Relaxed point defects in Ba4CuLi3P4 (P63/mmc)

Each is one defect in a periodic cell, named by the atoms that it adds and removes. Nearby atoms may have rearranged, and its site needn't be the most stable one. Unless it was free, the lattice is the bulk crystal's, which may come from another functional.

Ba in place of one P atom (Ba25Cu6Li18P23, charge +3), relaxed in r2SCAN+rVV10:
72
Lattice="8.8162 0 -8.8071 -4.4081 7.6351 -8.8071 4.4081 7.6351 8.8071" pbc="T T T"
Ba 4.382 7.451 -13.21
P 4.352 4.983 -11.062
P 6.599 8.86 -11.13
Li 4.393 10.106 -11.131
Li 2.141 6.273 -11.001
Li 6.595 6.258 -11.049
P 2.163 8.82 -10.995
Ba 6.306 3.691 -9.034
Ba 4.381 7.622 -8.808
Ba 6.598 11.331 -8.836
Ba 2.201 11.38 -8.825
Ba 2.139 3.821 -8.732
Ba -0.007 7.473 -8.744
Ba 8.845 4.451 -6.863
P 4.373 10.217 -6.653
Cu 4.405 12.646 -6.675
P 6.576 13.842 -6.657
Li 6.602 1.162 -6.617
P 4.495 2.526 -6.573
Li 4.477 5.066 -6.564
P 2.167 6.295 -6.559
P 6.679 6.476 -6.608
Cu 8.819 7.653 -6.58
Li -2.192 8.796 -6.572
Li 2.136 8.891 -6.603
Li 6.602 8.926 -6.615
P 8.818 10.004 -6.588
P -0.099 10.162 -6.61
Li 8.826 12.52 -6.59
Cu -0.002 5.014 -6.538
P -2.157 6.198 -6.549
Ba -0.004 7.578 -4.454
Ba 2.236 11.447 -4.469
Ba 4.416 15.102 -4.485
Ba 2.218 3.756 -4.394
Ba 4.411 7.668 -4.423
Ba 11.04 11.323 -4.354
Ba 6.542 11.39 -4.43
Ba 6.397 3.736 -4.176
Ba -2.012 11.407 -4.233
Ba 8.82 7.647 -3.876
P 8.809 4.975 -2.257
Li 2.222 6.33 -2.271
P 2.183 8.936 -2.33
Cu 0.161 10.23 -2.277
P 2.27 1.184 -2.247
Cu 4.429 2.013 -2.238
P 4.423 5.143 -2.244
Li 4.399 10.191 -2.2
Cu 8.54 10.264 -2.165
P 0.036 12.6 -2.169
P 4.403 12.66 -2.2
Li 2.262 13.899 -2.228
Li 6.588 6.331 -2.095
Li 11.051 6.255 -2.109
P 11.065 8.835 -2.097
P 6.61 8.93 -2.065
Li 0.036 2.458 -2.05
P 0.011 4.953 -1.994
Ba -0.001 7.703 -0.488
Ba 2.559 3.685 -0.307
Ba 4.391 7.656 0.024
Ba 2.247 11.378 0.008
Ba 0.048 15.063 -0.001
Ba 8.825 7.577 0.06
P 6.651 6.284 2.143
Li 4.347 5.064 2.179
P 2.159 6.485 2.241
Li 2.223 8.934 2.237
Li 6.667 8.892 2.197
P 4.434 10.22 2.251
Ba 4.44 7.621 4.416

Ba in place of one P atom (Ba25Cu6Li18P23, charge +5), loosely relaxed in r2SCAN+rVV10:
72
Lattice="8.8162 0 -8.8071 -4.4081 7.6351 -8.8071 4.4081 7.6351 8.8071" pbc="T T T"
Ba 4.382 7.433 -13.183
P 4.318 5.057 -11.159
P 6.614 8.904 -11.239
P 2.213 8.834 -11.065
Li 4.412 10.146 -11.091
Li 2.124 6.276 -11.035
Li 6.613 6.275 -11.037
Ba 6.171 3.661 -9.168
Ba 2.19 11.404 -8.875
Ba 0.024 7.425 -8.766
Ba 4.372 7.624 -8.81
Ba 6.605 11.325 -8.841
Ba 2.071 3.846 -8.675
Ba 8.829 4.422 -7.083
Li 6.356 1.007 -6.678
P 4.349 10.224 -6.722
Cu 4.351 12.661 -6.743
P 6.611 13.855 -6.712
P 4.533 2.55 -6.576
Li 4.504 5.07 -6.577
P 2.171 6.3 -6.566
P 6.685 6.425 -6.648
Li 2.114 8.899 -6.631
Li 6.605 8.88 -6.599
P 8.811 9.95 -6.551
P -0.124 10.172 -6.607
Li 8.845 12.492 -6.555
Cu -0.001 5.016 -6.505
P -2.147 6.177 -6.523
Cu 8.795 7.535 -6.539
Li -1.91 8.621 -6.507
Ba 2.216 11.428 -4.48
Ba 6.446 11.431 -4.55
Ba 4.399 15.051 -4.509
Ba 2.251 3.772 -4.376
Ba 0.055 7.532 -4.38
Ba 4.399 7.704 -4.443
Ba 11.048 11.293 -4.329
Ba -2.024 11.52 -4.239
Ba 6.384 3.827 -4.142
Ba 8.918 7.783 -3.821
Cu 4.47 1.852 -2.274
P 8.815 5.02 -2.261
P 4.446 5.267 -2.286
P 2.17 8.95 -2.32
Cu 0.095 10.202 -2.316
Li 2.279 13.876 -2.263
P 2.301 1.172 -2.248
Li 2.223 6.373 -2.19
Li 4.386 10.204 -2.209
Cu 8.18 10.501 -2.236
P 0.05 12.576 -2.179
P 4.399 12.656 -2.207
Li 0.106 2.454 -2.056
Li 11.093 6.242 -2.072
Li 6.604 6.402 -2.15
P 6.569 8.952 -2.085
P 11.259 8.759 -2.018
P 0.021 4.94 -1.866
Ba -0.043 7.776 -0.463
Ba 2.684 3.688 -0.387
Ba 0.121 14.975 -0.067
Ba 8.803 7.574 -0.032
Ba 4.388 7.678 0.028
Ba 2.235 11.349 0
P 6.656 6.287 2.113
Li 4.345 5.071 2.16
P 2.128 6.438 2.217
Li 2.208 8.896 2.229
Li 6.698 8.889 2.189
P 4.431 10.233 2.286
Ba 4.468 7.617 4.396

Ba in place of one P atom (Ba25Cu6Li18P23, charge -1, atomic moments summing to 0.7 μB), relaxed in r2SCAN+rVV10:
72
Lattice="8.8162 0 -8.8071 -4.4081 7.6351 -8.8071 4.4081 7.6351 8.8071" pbc="T T T"
Ba 4.394 7.527 -13.205
Li 4.394 10.196 -11.228
P 4.397 5.006 -11.054
Li 6.637 6.334 -11.075
Li 2.165 6.314 -10.996
P 2.136 8.907 -10.96
P 6.667 8.93 -11.017
Ba 6.521 3.868 -8.942
Ba 4.401 7.658 -8.865
Ba 2.224 3.813 -8.798
Ba -0.03 7.609 -8.845
Ba 2.203 11.432 -8.823
Ba 6.574 11.426 -8.828
Ba 8.82 3.302 -6.668
Li 2.177 8.889 -6.654
Li 6.351 1.067 -6.636
P 4.407 2.541 -6.617
Cu 0.035 5.042 -6.617
Li 4.424 5.039 -6.616
Cu 8.812 6.015 -6.593
P -2.112 6.234 -6.597
P 2.154 6.313 -6.628
P 6.597 6.35 -6.604
Li -1.945 8.706 -6.612
Li 6.668 8.884 -6.638
P 8.817 10.138 -6.623
P 0.005 10.171 -6.615
P 4.405 10.197 -6.608
Li 8.821 12.626 -6.605
Cu 4.388 12.688 -6.613
P 6.517 13.869 -6.609
Ba 2.201 3.786 -4.412
Ba 0.013 7.625 -4.421
Ba 4.393 7.634 -4.436
Ba 2.193 11.439 -4.437
Ba 6.595 11.422 -4.426
Ba 4.421 15.237 -4.387
Ba 6.536 3.843 -4.322
Ba -2.142 11.496 -4.324
Ba 8.805 7.729 -4.22
P 2.271 1.274 -2.285
P 0.01 5.096 -2.275
Li 2.207 6.335 -2.26
Cu 4.409 2.491 -2.223
P 4.417 5.017 -2.233
P 8.808 5.097 -2.159
Li 6.61 6.34 -2.193
Li 11.009 6.34 -2.184
P 2.176 8.941 -2.248
P 6.636 8.939 -2.165
P 10.972 8.93 -2.212
Cu 0.003 10.197 -2.243
Li 4.405 10.204 -2.195
Cu 8.791 10.194 -2.188
P 0.004 12.643 -2.213
P 4.4 12.702 -2.213
Li 2.219 13.953 -2.243
Li 0.015 2.557 -1.992
Ba 0.02 7.71 -0.203
Ba 2.313 3.844 -0.136
Ba 4.426 7.625 0
Ba 8.812 7.616 -0.013
Ba 2.207 11.434 -0.005
Ba 0.002 15.179 0.005
Li 4.4 5.04 2.199
P 2.213 6.331 2.178
P 6.667 6.307 2.198
Li 2.145 8.874 2.192
Li 6.654 8.895 2.207
P 4.422 10.203 2.157
Ba 4.421 7.662 4.425
Ba 2.249 11.406 4.397

Ba in place of one P atom (Ba25Cu6Li18P23, charge -3), loosely relaxed in r2SCAN+rVV10:
72
Lattice="8.8162 0 -8.8071 -4.4081 7.6351 -8.8071 4.4081 7.6351 8.8071" pbc="T T T"
Ba 4.377 7.551 -13.163
Ba 0.023 7.635 -13.083
Li 4.418 10.205 -11.186
P 4.423 5.041 -11.029
Li 2.213 6.362 -10.965
Li 6.638 6.373 -11.038
P 6.689 8.947 -10.948
P 2.15 8.956 -10.895
Ba 6.546 3.873 -8.914
Ba 6.614 11.462 -8.853
Ba 2.235 3.824 -8.818
Ba -0.033 7.662 -8.813
Ba 4.435 7.665 -8.819
Li 5.915 0.842 -6.613
Ba 8.103 2.173 -6.619
P 4.418 2.605 -6.623
Cu 0.062 5.066 -6.627
Li 4.442 5.094 -6.63
Cu 8.819 5.323 -6.618
P -2.083 6.254 -6.631
P 2.166 6.336 -6.617
P 6.609 6.421 -6.62
Li -1.927 8.714 -6.615
Li 2.221 8.925 -6.642
Li 6.645 8.961 -6.647
P 0.089 10.2 -6.61
P 8.836 10.189 -6.627
P 4.423 10.276 -6.589
Li 8.858 12.703 -6.621
Cu 4.427 12.76 -6.614
P 6.598 13.9 -6.626
Ba -2.166 3.831 -4.431
Ba 2.214 3.826 -4.392
Ba 4.425 7.631 -4.443
Ba 8.826 7.605 -4.442
Ba -0.016 7.674 -4.399
Ba 2.22 11.47 -4.42
Ba 6.637 11.467 -4.423
Ba 6.534 3.859 -4.322
P 2.275 1.32 -2.268
P 0.017 5.125 -2.277
Li 11.035 6.341 -2.273
P 10.975 8.956 -2.335
Cu 8.822 10.185 -2.265
P 0.016 12.659 -2.268
Cu 4.386 2.568 -2.171
P 4.413 5.061 -2.158
P 8.828 5.113 -2.178
Li 2.21 6.369 -2.211
Li 6.629 6.368 -2.205
P 2.176 8.957 -2.227
P 6.677 8.965 -2.236
Cu -0.002 10.192 -2.216
Li 4.419 10.208 -2.217
P 4.429 12.731 -2.195
Li 2.215 13.99 -2.207
Li 0.012 2.584 -2.061
Ba 8.837 7.649 -0.145
Ba -0.036 15.196 -0.081
Ba 6.648 3.835 -0.009
Ba 0.032 7.612 -0.024
Ba 4.435 7.644 0.004
Ba 2.204 11.454 -0.008
Ba 2.208 3.852 0.058
Li 4.465 5.106 2.195
P 6.731 6.362 2.191
P 2.245 6.455 2.184
Li 6.693 8.913 2.209
Li 2.227 8.958 2.21
P 4.462 10.24 2.159
Ba 2.205 3.84 4.317
Ba 4.435 7.667 4.395

Ba in place of one P atom (Ba25Cu6Li18P23, charge +2, atomic moments summing to 1 μB), relaxed in r2SCAN+rVV10:
72
Lattice="8.8162 0 -8.8071 -4.4081 7.6351 -8.8071 4.4081 7.6351 8.8071" pbc="T T T"
Ba 4.511 7.487 -13.016
Ba 0.123 7.683 -12.774
Li 4.451 10.221 -11.138
P 4.452 5.05 -11.003
Li 6.746 6.418 -11.02
P 6.724 8.97 -11.016
P 2.217 8.979 -10.857
Li 2.26 6.326 -10.832
Ba 6.577 3.965 -9.019
Ba 6.633 11.478 -8.851
Ba 2.244 3.803 -8.779
Ba 4.464 7.694 -8.775
Ba 2.284 11.501 -8.778
Ba 0.037 7.635 -8.727
Ba 7.433 1.719 -6.619
P 4.456 2.493 -6.589
Li 4.463 5.003 -6.613
Cu 0.08 5.078 -6.603
Cu 8.86 5.649 -6.621
P -2.116 6.326 -6.599
P 2.213 6.318 -6.602
P 6.69 6.293 -6.606
Li -2.042 8.806 -6.603
Li 2.21 8.953 -6.639
Li 6.693 8.964 -6.614
P 0.022 10.219 -6.602
P 8.846 10.225 -6.624
P 4.463 10.268 -6.6
Cu 4.456 12.741 -6.611
Li 8.838 12.74 -6.608
P 6.562 13.98 -6.633
Ba 2.231 3.828 -4.365
Ba -2.122 3.858 -4.44
Ba 0.074 7.652 -4.411
Ba 4.414 7.674 -4.428
Ba 8.842 7.776 -4.399
Ba 2.267 11.472 -4.42
Ba 6.628 11.509 -4.425
Ba 6.529 3.937 -4.182
Li 11.068 6.333 -2.38
P 8.847 5.131 -2.275
P 6.685 8.996 -2.261
P 11.043 8.985 -2.3
Cu 0.052 10.217 -2.252
Cu 8.827 10.277 -2.278
P 0.045 12.658 -2.292
P 0.056 5.133 -2.196
Li 2.23 6.384 -2.191
Li 6.628 6.408 -2.206
P 2.215 8.977 -2.231
Li 4.448 10.243 -2.211
Li 2.284 13.935 -2.218
P 2.307 1.328 -2.15
Li 0.05 2.595 -2.068
Cu 4.421 2.607 -2.07
P 4.433 5.06 -2.118
P 4.472 12.731 -2.137
Ba 8.914 7.687 -0.413
Ba 0.094 15.096 -0.207
Ba 0.07 7.776 -0.1
Ba 2.226 3.866 0.015
Ba 4.464 7.69 0.001
Ba 2.248 11.468 0.014
Li 4.48 5.095 2.211
P 2.221 6.361 2.204
P 6.807 6.4 2.208
Li 8.907 7.643 2.216
Li 6.678 8.95 2.216
Li 2.211 8.956 2.218
P 4.468 10.25 2.191
Ba 2.235 3.823 4.38
Ba 4.503 7.702 4.385

Ba in place of one P atom (Ba25Cu6Li18P23, charge +4, atomic moments summing to 0.2 μB), loosely relaxed in r2SCAN+rVV10:
72
Lattice="8.8162 0 -8.8071 -4.4081 7.6351 -8.8071 4.4081 7.6351 8.8071" pbc="T T T"
Ba 4.394 7.474 -13.209
P 6.617 8.892 -11.197
P 4.322 5.046 -11.148
Li 4.413 10.138 -11.077
Li 2.129 6.278 -11.034
Li 6.616 6.263 -11.036
P 2.212 8.826 -11.044
Ba 6.169 3.612 -9.166
Ba 2.193 11.391 -8.864
Ba 4.385 7.614 -8.808
Ba 6.611 11.335 -8.84
Ba 2.072 3.846 -8.668
Ba 0.017 7.439 -8.748
Ba 8.843 4.445 -7.149
P 4.359 10.218 -6.712
Cu 4.361 12.655 -6.737
P 6.599 13.86 -6.7
Li 6.515 1.106 -6.649
P 4.513 2.53 -6.577
Li 4.509 5.063 -6.576
P 2.176 6.299 -6.56
P 6.684 6.441 -6.623
Li 2.126 8.896 -6.63
Li 6.604 8.892 -6.601
P 8.811 9.965 -6.551
P -0.109 10.157 -6.608
Li 8.842 12.507 -6.55
Cu -0.021 5.008 -6.509
P -2.146 6.185 -6.528
Cu 8.805 7.563 -6.53
Li -2.063 8.717 -6.542
Ba 2.214 11.426 -4.479
Ba 6.451 11.437 -4.542
Ba 4.41 15.074 -4.526
Ba 2.252 3.762 -4.391
Ba 0.03 7.559 -4.422
Ba 4.401 7.689 -4.437
Ba 11.04 11.295 -4.337
Ba -2.063 11.485 -4.266
Ba 6.426 3.806 -4.178
Ba 8.895 7.762 -3.815
P 2.307 1.169 -2.255
Cu 4.476 1.883 -2.278
P 4.446 5.229 -2.292
P 2.166 8.943 -2.324
Cu 0.089 10.205 -2.315
Li 2.276 13.881 -2.258
P 8.818 5.016 -2.232
Li 2.217 6.353 -2.216
Li 4.384 10.201 -2.204
Cu 8.177 10.488 -2.225
P 0.043 12.575 -2.194
P 4.4 12.658 -2.207
Li 0.106 2.444 -2.07
Li 11.098 6.235 -2.093
Li 6.602 6.377 -2.123
P 11.254 8.747 -2.058
P 6.562 8.941 -2.066
P 0.017 4.932 -1.88
Ba -0.028 7.763 -0.46
Ba 2.687 3.669 -0.384
Ba 8.828 7.586 0.006
Ba 4.377 7.66 0.028
Ba 2.227 11.358 -0.003
Ba 0.106 15.009 -0.034
P 6.655 6.279 2.11
Li 4.343 5.058 2.17
P 2.139 6.45 2.234
Li 2.211 8.902 2.239
Li 6.678 8.888 2.178
P 4.426 10.219 2.277
Ba 4.466 7.605 4.395

Ba in place of one P atom (Ba25Cu6Li18P23, charge -2, atomic moments summing to 0.4 μB), loosely relaxed in r2SCAN+rVV10:
72
Lattice="8.8162 0 -8.8071 -4.4081 7.6351 -8.8071 4.4081 7.6351 8.8071" pbc="T T T"
Ba 4.381 7.549 -13.143
Ba 0.018 7.633 -13.078
Li 4.422 10.208 -11.187
Li 6.645 6.377 -11.05
P 4.418 5.044 -11.036
Li 2.208 6.352 -10.959
P 6.697 8.947 -10.967
P 2.152 8.951 -10.91
Ba 6.554 3.881 -8.924
Ba 6.614 11.451 -8.852
Ba 2.233 3.824 -8.816
Ba -0.007 7.645 -8.816
Ba 4.438 7.661 -8.823
Ba 2.242 11.467 -8.816
Li 5.902 0.813 -6.618
Ba 8.109 2.167 -6.621
P 4.448 2.61 -6.621
Cu 0.057 5.088 -6.622
Li 4.449 5.094 -6.632
Cu 8.834 5.313 -6.619
P -2.102 6.285 -6.627
P 2.173 6.339 -6.615
P 6.618 6.415 -6.62
Li -1.965 8.739 -6.612
Li 2.205 8.93 -6.643
Li 6.646 8.96 -6.643
P 0.051 10.197 -6.614
P 8.837 10.185 -6.628
P 4.411 10.279 -6.59
Li 8.851 12.701 -6.618
Cu 4.425 12.761 -6.615
P 6.598 13.888 -6.628
Ba -2.165 3.828 -4.431
Ba 2.211 3.827 -4.393
Ba 4.425 7.632 -4.447
Ba 8.82 7.612 -4.442
Ba 0.011 7.659 -4.396
Ba 2.218 11.469 -4.419
Ba 6.635 11.454 -4.423
Ba 6.539 3.872 -4.315
P 2.281 1.317 -2.254
P 0.018 5.123 -2.276
Li 11.017 6.341 -2.278
P 10.97 8.953 -2.33
Cu 8.819 10.186 -2.266
P 0.01 12.663 -2.257
Cu 4.389 2.564 -2.166
P 4.41 5.058 -2.157
P 8.824 5.115 -2.179
Li 2.205 6.369 -2.219
Li 6.624 6.368 -2.202
P 2.169 8.96 -2.221
P 6.675 8.962 -2.23
Cu 0.003 10.19 -2.216
Li 4.416 10.211 -2.215
P 4.427 12.727 -2.196
Li 2.219 13.985 -2.201
Li 0.012 2.586 -2.058
Ba 8.826 7.649 -0.154
Ba -0.029 15.189 -0.101
Ba 2.212 3.858 0.035
Ba 0.032 7.612 -0.021
Ba 4.424 7.645 0.006
Ba 2.208 11.455 -0.004
Li 4.466 5.104 2.192
P 6.741 6.364 2.192
P 2.26 6.452 2.188
Li 6.714 8.92 2.206
Li 2.231 8.961 2.215
P 4.465 10.262 2.159
Ba 2.212 3.849 4.34
Ba 4.431 7.668 4.398

Ba in place of one Li atom (Ba25Cu6Li17P24, charge +1), loosely relaxed in r2SCAN+rVV10:
72
Lattice="8.8162 0 -8.8071 -4.4081 7.6351 -8.8071 4.4081 7.6351 8.8071" pbc="T T T"
Ba 4.4 7.615 -13.214
Ba 0.061 7.675 -13.175
P 4.406 5.029 -11.009
Li 2.184 6.34 -10.992
Li 6.628 6.338 -11.023
P 2.156 8.944 -10.977
P 6.654 8.942 -11.038
Li 4.41 10.179 -11.024
Ba 2.217 3.825 -8.787
Ba 6.565 3.822 -8.794
Ba -0.007 7.579 -8.811
Ba 4.416 7.616 -8.803
Ba 8.757 7.672 -8.834
Ba 2.366 11.39 -8.842
Ba 6.669 11.465 -8.838
Ba 8.811 15.249 -8.798
Li 6.587 1.291 -6.596
P 4.428 2.572 -6.582
P 8.77 2.599 -6.594
Cu 0.008 5.07 -6.605
Li 4.389 5.057 -6.612
Cu 8.658 5.084 -6.592
P -2.16 6.284 -6.618
P 2.16 6.287 -6.585
P 6.588 6.329 -6.585
Li -2.217 8.843 -6.599
Li 2.216 8.845 -6.608
Li 6.639 8.929 -6.613
P 0.002 9.869 -6.596
P 4.452 10.232 -6.603
P 8.797 10.204 -6.627
Cu 4.565 12.715 -6.61
Li 8.834 12.693 -6.598
P 6.636 13.969 -6.623
Ba 2.229 3.829 -4.386
Ba 6.55 3.827 -4.373
Ba 10.89 3.769 -4.388
Ba 0.004 7.576 -4.394
Ba 4.41 7.615 -4.415
Ba 8.748 7.664 -4.385
Ba 2.339 11.412 -4.381
Ba 6.654 11.462 -4.414
Ba 11.003 11.455 -4.423
P 0.001 12.663 -2.419
Li 10.986 6.348 -2.284
Cu -0.008 10.191 -2.285
Li 2.236 13.984 -2.267
P 2.249 1.315 -2.187
Li -0.048 2.607 -2.181
P -0.015 5.082 -2.194
P 8.815 5.081 -2.208
P 2.147 8.952 -2.214
P 6.661 8.957 -2.183
P 10.962 8.957 -2.219
Li 4.443 10.248 -2.228
Cu 8.806 10.199 -2.2
P 4.417 12.72 -2.207
Cu 4.396 2.556 -2.104
Li 2.169 6.349 -2.129
Li 6.639 6.348 -2.115
P 4.403 5.027 -1.956
Ba 4.405 7.814 -0.105
Ba 2.041 3.764 -0.023
Ba 8.877 7.66 -0.013
Ba 2.177 11.471 -0.013
Ba 4.419 5.124 2.108
P 1.815 6.445 2.208
P 7.013 6.448 2.219
Li 2.121 8.939 2.198
Li 6.699 8.938 2.209
P 4.407 10.228 2.202
Ba 4.413 7.782 4.494

Ba in place of one Cu atom (Ba25Cu5Li18P24, charge +1), relaxed in r2SCAN+rVV10:
72
Lattice="8.8162 0 -8.8071 -4.4081 7.6351 -8.8071 4.4081 7.6351 8.8071" pbc="T T T"
Ba 4.416 7.551 -13.195
Li 4.406 10.209 -11.142
P 4.388 5.015 -11.002
Li 2.163 6.341 -11.011
P 2.125 8.931 -11.02
P 6.666 8.94 -11.008
Li 6.636 6.35 -10.886
Ba 6.442 3.727 -8.853
Ba 2.168 3.833 -8.788
Ba 0.005 7.596 -8.789
Ba 4.338 7.684 -8.83
Ba 6.589 11.479 -8.845
Li 6.565 1.171 -6.622
P 8.828 2.162 -6.616
P 4.394 2.532 -6.609
Cu 0.003 5.086 -6.571
Li 4.298 5.095 -6.596
Ba 8.812 5.082 -6.56
P -2.121 6.278 -6.57
P 2.094 6.328 -6.57
P 6.287 6.559 -6.611
Li -2.145 8.801 -6.599
Li 2.173 8.931 -6.609
Li 6.552 9.008 -6.62
P 0.022 10.167 -6.608
P 8.818 10.201 -6.61
P 4.38 10.29 -6.646
Cu 4.409 12.726 -6.645
Li 8.823 12.682 -6.607
P 6.53 13.914 -6.646
Ba 6.435 3.706 -4.357
Ba -2.181 3.842 -4.365
Ba 2.169 3.825 -4.37
Ba 0.013 7.6 -4.372
Ba 4.332 7.673 -4.385
Ba 8.806 7.847 -4.353
Ba -2.02 11.349 -4.355
Ba 2.24 11.464 -4.423
Ba 6.582 11.477 -4.424
Ba 4.402 15.231 -4.427
P 8.811 5.092 -2.523
Li 6.631 6.347 -2.335
Li 10.992 6.351 -2.335
P 2.275 1.293 -2.201
Cu 4.401 2.473 -2.204
P 4.407 5.02 -2.206
P 10.957 8.946 -2.201
P 2.145 8.962 -2.196
P 6.665 8.964 -2.204
Cu 0.052 10.208 -2.201
Li 4.405 10.227 -2.2
Cu 8.752 10.216 -2.199
P 0.017 12.65 -2.212
P 4.407 12.726 -2.203
Li 2.241 13.974 -2.208
Li -0.005 2.57 -2.077
Li 2.179 6.346 -2.08
P -0.002 5.088 -1.906
Ba 2.368 3.71 -0.049
Ba 6.645 3.824 -0.042
Ba 8.807 7.602 -0.038
Ba 4.485 7.67 -0.025
Ba 0.005 7.827 -0.045
Ba 2.232 11.476 0.015
Ba -0.004 15.183 -0.027
Li 4.525 5.093 2.19
P 6.726 6.331 2.163
P 2.534 6.55 2.197
Li 6.653 8.928 2.199
Li 2.268 9.003 2.208
P 4.44 10.289 2.236
Ba 4.477 7.683 4.42

Cu in place of one P atom (Ba24Cu7Li18P23, charge -2, atomic moments summing to 0.6 μB), relaxed in r2SCAN+rVV10:
72
Lattice="8.8162 0 -8.8071 -4.4081 7.6351 -8.8071 4.4081 7.6351 8.8071" pbc="T T T"
Ba 0.011 7.627 -13.201
Ba 4.406 7.593 -13.222
Li 4.405 10.194 -11.104
P 4.414 5.008 -10.994
Li 2.183 6.342 -10.992
Li 6.626 6.327 -10.984
P 2.138 8.931 -10.982
P 6.67 8.924 -10.984
Ba 2.219 3.807 -8.8
Ba -0.019 7.636 -8.819
Ba 4.414 7.634 -8.818
Ba 2.203 11.437 -8.826
Ba 6.606 11.443 -8.823
Ba 8.807 15.24 -8.786
Ba 6.643 3.824 -8.729
Li 6.501 1.168 -6.607
P 4.378 2.537 -6.606
Cu 8.817 2.633 -6.606
Cu 0.02 5.07 -6.612
Li 4.389 5.087 -6.608
Cu 8.813 5.178 -6.608
P -2.116 6.272 -6.603
P 2.139 6.328 -6.611
P 6.577 6.426 -6.603
Li -2.097 8.801 -6.598
Li 2.196 8.904 -6.612
Li 6.606 8.938 -6.612
P 0.037 10.179 -6.603
P 4.401 10.239 -6.589
P 8.818 10.17 -6.603
Cu 4.407 12.699 -6.601
Li 8.826 12.672 -6.603
P 6.53 13.905 -6.604
Ba 6.643 3.821 -4.481
Ba -2.189 3.806 -4.381
Ba 2.205 3.808 -4.396
Ba -0.005 7.628 -4.389
Ba 4.414 7.614 -4.404
Ba 8.814 7.61 -4.416
Ba 2.191 11.439 -4.404
Ba 6.624 11.443 -4.397
P 2.269 1.293 -2.247
Cu 4.401 2.546 -2.213
P 4.407 5.015 -2.201
P 0 5.093 -2.218
P 8.813 5.092 -2.183
Li 2.187 6.332 -2.193
Li 6.626 6.33 -2.21
Li 11.001 6.329 -2.215
P 2.145 8.932 -2.202
P 6.668 8.931 -2.191
P 10.96 8.927 -2.228
Cu -0.031 10.169 -2.208
Li 4.406 10.196 -2.199
Cu 8.829 10.168 -2.191
P -0.006 12.636 -2.221
P 4.405 12.717 -2.203
Li 2.214 13.972 -2.221
Li 0.006 2.56 -2.105
Ba 0.005 7.611 0.012
Ba 4.401 7.617 -0.009
Ba 8.821 7.627 -0.012
Ba 2.193 11.444 -0.007
Ba 2.181 3.83 0.073
Li 4.443 5.086 2.204
P 6.693 6.321 2.201
P 2.248 6.437 2.198
Li 2.216 8.948 2.204
Li 6.621 8.899 2.21
P 4.412 10.239 2.185
Ba 2.171 3.836 4.323
Ba 4.395 7.636 4.419

Cu in place of one P atom (Ba24Cu7Li18P23, charge +1, atomic moments summing to 0.4 μB), loosely relaxed in r2SCAN+rVV10:
72
Lattice="8.8162 0 -8.8071 -4.4081 7.6351 -8.8071 4.4081 7.6351 8.8071" pbc="T T T"
Ba 4.409 7.53 -13.16
P 4.419 5.008 -10.99
Li 2.168 6.328 -10.988
Li 6.652 6.336 -10.997
P 2.151 8.928 -11.031
P 6.652 8.932 -11.046
Li 4.401 10.192 -11.01
Ba 6.608 3.842 -8.824
Ba -0.001 7.607 -8.816
Ba 4.404 7.629 -8.78
Ba 2.195 11.44 -8.797
Ba 6.604 11.429 -8.801
Li 6.535 1.155 -6.609
P 4.477 2.536 -6.603
Cu 8.819 2.847 -6.605
Cu 0.019 5.071 -6.607
Li 4.416 5.053 -6.607
Cu 8.812 5.347 -6.6
P -2.147 6.287 -6.603
P 2.152 6.316 -6.607
P 6.651 6.366 -6.607
Li -2.122 8.78 -6.606
Li 2.14 8.905 -6.6
Li 6.64 8.925 -6.6
P -0.065 10.172 -6.608
P 4.392 10.241 -6.606
P 8.82 10.169 -6.606
Cu 4.403 12.707 -6.605
Li 8.821 12.665 -6.608
P 6.567 13.931 -6.604
Ba 2.213 3.804 -4.411
Ba 11.026 3.841 -4.386
Ba 6.597 3.852 -4.373
Ba 0.002 7.604 -4.401
Ba 4.407 7.629 -4.414
Ba 8.816 7.676 -4.366
Ba 2.197 11.443 -4.418
Ba 6.611 11.431 -4.406
Ba 4.405 15.245 -4.4
P 2.254 1.292 -2.18
Cu 4.403 2.511 -2.202
Li 0.002 2.559 -2.202
P 4.407 5.005 -2.2
P 0.004 5.076 -2.194
P 8.809 5.076 -2.207
Li 2.183 6.344 -2.214
Li 6.631 6.346 -2.182
Li 10.977 6.337 -2.213
P 2.148 8.933 -2.217
P 6.664 8.936 -2.182
P 10.977 8.934 -2.161
Cu -0.004 10.17 -2.224
Li 4.405 10.202 -2.205
Cu 8.811 10.169 -2.175
P -0.012 12.64 -2.219
P 4.408 12.71 -2.203
Li 2.24 13.958 -2.233
Ba 0.009 15.165 -0.057
Ba 2.217 3.841 -0.026
Ba 4.411 7.629 0.007
Ba 8.815 7.607 0.002
Ba -0.002 7.672 -0.033
Ba 2.211 11.432 0.003
Ba 6.617 11.441 0.011
Li 4.4 5.051 2.199
P 6.673 6.315 2.202
P 2.164 6.355 2.201
Li 2.177 8.919 2.198
Li 6.67 8.91 2.194
P 4.428 10.229 2.202
Ba 4.414 7.63 4.376
Ba 2.213 11.424 4.394
